Relaxed structures from a DFT study of W(cyclo[CCHCHCHCH])Cp adsorbed on W(110)

They can include metastable forms and reference structures, such as a clean host or a free molecule. Learned potentials proposed many of the starting structures, and made any amorphous part.

A slab (C10H9W101), relaxed in rev-vdW-DF2 with the first 50 atoms held:
120
Lattice="13.7347 0 0 -4.5782 12.9492 0 0 0 25" pbc="T T F"
W 0 0 6
W 2.747 0 6
W 5.494 0 6
W 8.241 0 6
W 10.988 0 6
W -0.916 2.59 6
W 1.831 2.59 6
W 4.578 2.59 6
W 7.325 2.59 6
W 10.072 2.59 6
W -1.831 5.18 6
W 0.916 5.18 6
W 3.663 5.18 6
W 6.41 5.18 6
W 9.156 5.18 6
W -2.747 7.769 6
W 0 7.769 6
W 2.747 7.769 6
W 5.494 7.769 6
W 8.241 7.769 6
W -3.663 10.359 6
W -0.916 10.359 6
W 1.831 10.359 6
W 4.578 10.359 6
W 7.325 10.359 6
W 0.916 1.295 8.243
W 3.663 1.295 8.243
W 6.41 1.295 8.243
W 9.157 1.295 8.243
W 11.903 1.295 8.243
W 0 3.885 8.243
W 2.747 3.885 8.243
W 5.494 3.885 8.243
W 8.241 3.885 8.243
W 10.988 3.885 8.243
W -0.916 6.475 8.243
W 1.831 6.475 8.243
W 4.578 6.475 8.243
W 7.325 6.475 8.243
W 10.072 6.475 8.243
W -1.831 9.064 8.243
W 0.916 9.064 8.243
W 3.663 9.064 8.243
W 6.409 9.064 8.243
W 9.157 9.064 8.243
W -2.747 11.654 8.243
W 0 11.654 8.243
W 2.747 11.654 8.243
W 5.494 11.654 8.243
W 8.241 11.654 8.243
W 2.761 0.016 10.484
W 5.508 0.014 10.463
W 8.244 -0.001 10.484
W -0.907 2.58 10.498
W 1.842 2.608 10.462
W 4.581 2.594 10.493
W 7.33 2.593 10.489
W 10.083 2.582 10.493
W -1.828 5.176 10.486
W 0.913 5.183 10.484
W 3.663 5.189 10.493
W 6.41 5.18 10.495
W 9.156 5.173 10.489
W -0.008 7.777 10.498
W 2.733 7.777 10.497
W 5.486 7.765 10.492
W 8.237 7.766 10.492
W 10.977 7.753 10.46
W 7.309 10.342 10.461
W 10.062 10.344 10.483
W -0.923 10.371 10.498
W 1.819 10.363 10.499
W 4.573 10.362 10.484
W -4.566 12.941 10.495
W 6.42 12.946 10.498
W 3.679 1.325 12.636
W 6.42 1.295 12.637
W 9.174 1.29 12.649
W 2.745 3.898 12.638
W 10.998 3.868 12.649
W 10.071 6.45 12.633
W 9.139 9.042 12.645
W 6.398 9.063 12.638
W 0.947 1.34 12.7
W 11.938 1.273 12.735
W 0 3.906 12.65
W 5.507 3.896 12.664
W 8.247 3.875 12.664
W -0.913 6.46 12.651
W 1.819 6.494 12.662
W 4.577 6.478 12.667
W 7.318 6.46 12.662
W -1.844 9.015 12.687
W 0.924 9.082 12.715
W 3.639 9.073 12.66
W 0.01 11.632 12.692
W 8.204 11.616 12.691
W 2.75 11.657 12.65
W 5.469 11.65 12.65
W -2.753 11.662 12.752
W -4.361 12.789 14.716
C -2.694 10.024 14.817
C -0.392 10.587 14.789
C -1.222 11.821 14.755
C -1.359 9.446 14.855
C -2.662 11.49 14.887
H 11.414 1.697 15.115
H 10.15 9.465 15.129
H -0.851 12.768 15.158
H 0.498 10.561 15.425
H -1.139 8.567 15.463
C 12.177 1.113 15.652
H 6.607 12.062 15.892
H 0.057 2.632 16.014
C 7.447 12.715 16.112
C -0.331 1.63 16.177
C 8.578 12.403 16.916
C 0.271 0.603 16.957
H 8.776 11.446 17.393
H 1.226 0.669 17.473

A slab (C10H9W101), relaxed in rev-vdW-DF2 with the first 50 atoms held:
120
Lattice="13.7347 0 0 -4.5782 12.9492 0 0 0 25" pbc="T T F"
W 0 0 6
W 2.747 0 6
W 5.494 0 6
W 8.241 0 6
W 10.988 0 6
W -0.916 2.59 6
W 1.831 2.59 6
W 4.578 2.59 6
W 7.325 2.59 6
W 10.072 2.59 6
W -1.831 5.18 6
W 0.916 5.18 6
W 3.663 5.18 6
W 6.41 5.18 6
W 9.156 5.18 6
W -2.747 7.769 6
W 0 7.769 6
W 2.747 7.769 6
W 5.494 7.769 6
W 8.241 7.769 6
W -3.663 10.359 6
W -0.916 10.359 6
W 1.831 10.359 6
W 4.578 10.359 6
W 7.325 10.359 6
W 0.916 1.295 8.243
W 3.663 1.295 8.243
W 6.41 1.295 8.243
W 9.157 1.295 8.243
W 11.903 1.295 8.243
W 0 3.885 8.243
W 2.747 3.885 8.243
W 5.494 3.885 8.243
W 8.241 3.885 8.243
W 10.988 3.885 8.243
W -0.916 6.475 8.243
W 1.831 6.475 8.243
W 4.578 6.475 8.243
W 7.325 6.475 8.243
W 10.072 6.475 8.243
W -1.831 9.064 8.243
W 0.916 9.064 8.243
W 3.663 9.064 8.243
W 6.409 9.064 8.243
W 9.157 9.064 8.243
W -2.747 11.654 8.243
W 0 11.654 8.243
W 2.747 11.654 8.243
W 5.494 11.654 8.243
W 8.241 11.654 8.243
W 2.758 0.015 10.483
W 5.506 0.015 10.46
W -0.909 2.581 10.498
W 1.842 2.61 10.462
W 4.581 2.595 10.492
W 7.332 2.593 10.489
W 10.083 2.582 10.493
W -1.829 5.177 10.484
W 0.912 5.183 10.484
W 3.664 5.189 10.492
W 6.41 5.179 10.495
W 9.155 5.174 10.489
W -0.008 7.78 10.499
W 2.735 7.78 10.497
W 5.485 7.765 10.493
W 8.238 7.766 10.493
W 10.979 7.751 10.462
W 7.311 10.342 10.461
W 10.063 10.34 10.484
W -0.929 10.363 10.498
W 1.821 10.364 10.498
W 4.574 10.361 10.484
W -4.566 12.94 10.495
W 3.667 12.948 10.486
W 6.421 12.945 10.498
W 3.677 1.317 12.645
W 6.432 1.304 12.633
W 9.176 1.291 12.649
W 2.744 3.895 12.638
W 10.998 3.87 12.649
W -0.917 6.47 12.65
W 10.075 6.464 12.637
W 9.134 9.038 12.637
W 6.396 9.062 12.637
W 5.473 11.647 12.65
W 0.94 1.341 12.693
W 11.937 1.271 12.736
W -0.004 3.909 12.651
W 5.506 3.896 12.662
W 8.252 3.881 12.664
W 1.816 6.493 12.66
W 4.574 6.475 12.667
W 7.319 6.459 12.663
W -1.807 9.061 12.692
W 0.903 9.051 12.715
W 3.64 9.069 12.662
W 8.208 11.609 12.698
W 0.041 11.68 12.688
W 2.761 11.656 12.651
W -2.756 11.659 12.752
W -4.361 12.792 14.716
C -0.971 9.777 14.795
C -2.407 10.155 14.761
C -1.196 12.136 14.816
C -0.21 11.065 14.854
C -2.57 11.622 14.887
H 3.616 0.211 15.131
H 11.389 1.666 15.117
H -3.18 9.491 15.159
H -0.654 8.945 15.43
H 0.691 11.149 15.464
C 12.174 1.11 15.653
H 0.029 2.669 15.947
H 6.65 12.046 15.959
C -0.335 1.664 16.142
C 7.478 12.722 16.148
C 0.301 0.67 16.936
C 8.631 12.453 16.939
H 1.264 0.769 17.432
H 8.857 11.514 17.437

A slab (C10H9W101), relaxed in rev-vdW-DF2 with the first 50 atoms held:
120
Lattice="13.7347 0 0 -4.5782 12.9492 0 0 0 25" pbc="T T F"
W 0 0 6
W 2.747 0 6
W 5.494 0 6
W 8.241 0 6
W 10.988 0 6
W -0.916 2.59 6
W 1.831 2.59 6
W 4.578 2.59 6
W 7.325 2.59 6
W 10.072 2.59 6
W -1.831 5.18 6
W 0.916 5.18 6
W 3.663 5.18 6
W 6.41 5.18 6
W 9.156 5.18 6
W -2.747 7.769 6
W 0 7.769 6
W 2.747 7.769 6
W 5.494 7.769 6
W 8.241 7.769 6
W -3.663 10.359 6
W -0.916 10.359 6
W 1.831 10.359 6
W 4.578 10.359 6
W 7.325 10.359 6
W 0.916 1.295 8.243
W 3.663 1.295 8.243
W 6.41 1.295 8.243
W 9.157 1.295 8.243
W 11.903 1.295 8.243
W 0 3.885 8.243
W 2.747 3.885 8.243
W 5.494 3.885 8.243
W 8.241 3.885 8.243
W 10.988 3.885 8.243
W -0.916 6.475 8.243
W 1.831 6.475 8.243
W 4.578 6.475 8.243
W 7.325 6.475 8.243
W 10.072 6.475 8.243
W -1.831 9.064 8.243
W 0.916 9.064 8.243
W 3.663 9.064 8.243
W 6.409 9.064 8.243
W 9.157 9.064 8.243
W -2.747 11.654 8.243
W 0 11.654 8.243
W 2.747 11.654 8.243
W 5.494 11.654 8.243
W 8.241 11.654 8.243
W 10.991 0.021 10.463
W -0.903 2.594 10.487
W 1.837 2.587 10.49
W 4.589 2.578 10.492
W 7.331 2.591 10.488
W 10.085 2.612 10.451
W -1.83 5.188 10.491
W 0.916 5.179 10.492
W 3.668 5.172 10.485
W 6.414 5.177 10.477
W 9.15 5.187 10.489
W -0.01 7.768 10.49
W 2.747 7.761 10.481
W 5.486 7.779 10.504
W 8.223 7.784 10.497
W 10.979 7.77 10.49
W 1.837 10.332 10.481
W -0.924 10.36 10.485
W 4.584 10.361 10.5
W 7.317 10.375 10.494
W 10.07 10.357 10.482
W -4.575 12.946 10.489
W -1.832 12.947 10.486
W 0.916 12.938 10.488
W 3.656 12.946 10.493
W 11.935 1.294 12.639
W 10.988 3.889 12.627
W 1.812 6.45 12.633
W 4.574 6.408 12.621
W 7.315 6.471 12.641
W 0.87 9.045 12.618
W -0.031 11.656 12.646
W 8.266 11.66 12.637
W 0.929 1.299 12.665
W 3.656 1.292 12.658
W 9.205 1.348 12.656
W 5.503 3.849 12.654
W 0 3.883 12.665
W 2.746 3.868 12.654
W 8.227 3.901 12.65
W -0.929 6.469 12.663
W 10.071 6.483 12.66
W -1.851 9.056 12.661
W 6.41 9.098 12.75
W 9.144 9.077 12.655
W -2.754 11.649 12.657
W 2.696 11.629 12.688
W 5.488 11.706 12.725
W 6.414 1.253 12.768
W 3.651 8.979 12.776
C 4.043 11.131 14.601
W 8.108 0.243 14.691
C 5.456 10.507 14.652
C 5.213 9.038 14.763
C 3.115 10.028 14.903
C 3.809 8.799 15.056
H 5.959 8.344 15.174
H 2.089 10.191 15.232
H 6.182 10.958 15.342
H 3.41 7.895 15.512
H 8.616 3.113 15.725
H 6.104 2.127 16.006
C 8.351 2.132 16.109
C 7.028 1.608 16.241
C 9.27 1.154 16.599
H 10.353 1.249 16.605
C 7.141 0.299 16.821
C 8.524 0.035 17.05
H 1.736 12.58 17.048
H 4.358 12.066 17.46

A slab (C10H9W101), relaxed in rev-vdW-DF2 with the first 50 atoms held:
120
Lattice="13.7347 0 0 -4.5782 12.9492 0 0 0 25" pbc="T T F"
W 0 0 6
W 2.747 0 6
W 5.494 0 6
W 8.241 0 6
W 10.988 0 6
W -0.916 2.59 6
W 1.831 2.59 6
W 4.578 2.59 6
W 7.325 2.59 6
W 10.072 2.59 6
W -1.831 5.18 6
W 0.916 5.18 6
W 3.663 5.18 6
W 6.41 5.18 6
W 9.156 5.18 6
W -2.747 7.769 6
W 0 7.769 6
W 2.747 7.769 6
W 5.494 7.769 6
W 8.241 7.769 6
W -3.663 10.359 6
W -0.916 10.359 6
W 1.831 10.359 6
W 4.578 10.359 6
W 7.325 10.359 6
W 0.916 1.295 8.243
W 3.663 1.295 8.243
W 6.41 1.295 8.243
W 9.157 1.295 8.243
W 11.903 1.295 8.243
W 0 3.885 8.243
W 2.747 3.885 8.243
W 5.494 3.885 8.243
W 8.241 3.885 8.243
W 10.988 3.885 8.243
W -0.916 6.475 8.243
W 1.831 6.475 8.243
W 4.578 6.475 8.243
W 7.325 6.475 8.243
W 10.072 6.475 8.243
W -1.831 9.064 8.243
W 0.916 9.064 8.243
W 3.663 9.064 8.243
W 6.409 9.064 8.243
W 9.157 9.064 8.243
W -2.747 11.654 8.243
W 0 11.654 8.243
W 2.747 11.654 8.243
W 5.494 11.654 8.243
W 8.241 11.654 8.243
W 2.751 0.021 10.463
W -0.909 2.591 10.488
W 1.845 2.612 10.45
W 4.591 2.594 10.487
W 7.331 2.587 10.491
W 10.084 2.577 10.493
W -1.826 5.177 10.477
W 0.91 5.188 10.488
W 3.664 5.188 10.491
W 6.411 5.179 10.492
W 9.163 5.171 10.485
W -0.017 7.784 10.497
W 2.739 7.771 10.491
W 5.484 7.768 10.49
W 8.241 7.761 10.481
W 10.98 7.779 10.504
W 7.331 10.333 10.481
W -3.657 10.361 10.5
W -0.924 10.375 10.494
W 1.83 10.357 10.482
W 4.571 10.36 10.485
W 0.92 12.946 10.489
W 3.663 12.947 10.486
W 6.411 12.938 10.488
W 9.151 12.946 10.494
W 3.694 1.294 12.636
W -0.012 3.9 12.649
W 2.748 3.889 12.626
W 7.306 6.45 12.633
W 10.068 6.408 12.62
W -0.924 6.47 12.64
W 6.365 9.046 12.618
W 0.027 11.66 12.636
W 5.466 11.658 12.648
W 0.964 1.346 12.655
W 6.424 1.3 12.665
W 9.152 1.293 12.66
W 10.998 3.848 12.655
W 5.495 3.883 12.665
W 8.24 3.868 12.655
W 1.831 6.483 12.66
W 4.565 6.469 12.663
W -1.83 9.098 12.749
W 0.904 9.077 12.655
W 3.643 9.057 12.661
W 2.742 11.65 12.657
W 8.192 11.631 12.688
W -2.751 11.706 12.726
W 11.912 1.254 12.771
W 9.144 8.979 12.777
C -2.784 10.494 14.647
C 9.536 11.118 14.595
W 13.621 0.235 14.694
C -3.028 9.026 14.759
C 8.609 10.016 14.906
C 9.302 8.788 15.057
H -2.281 8.332 15.169
H 7.584 10.182 15.236
H -2.06 10.945 15.34
H 8.906 7.883 15.512
H 0.584 3.079 15.685
C 0.29 2.113 16.086
H 11.778 2.213 16.093
C 12.687 1.654 16.289
C 1.186 1.094 16.535
H 2.271 1.139 16.489
C 12.768 0.344 16.873
C 0.41 0.015 17.033
H 7.345 12.665 17.145
H -3.78 12.028 17.428
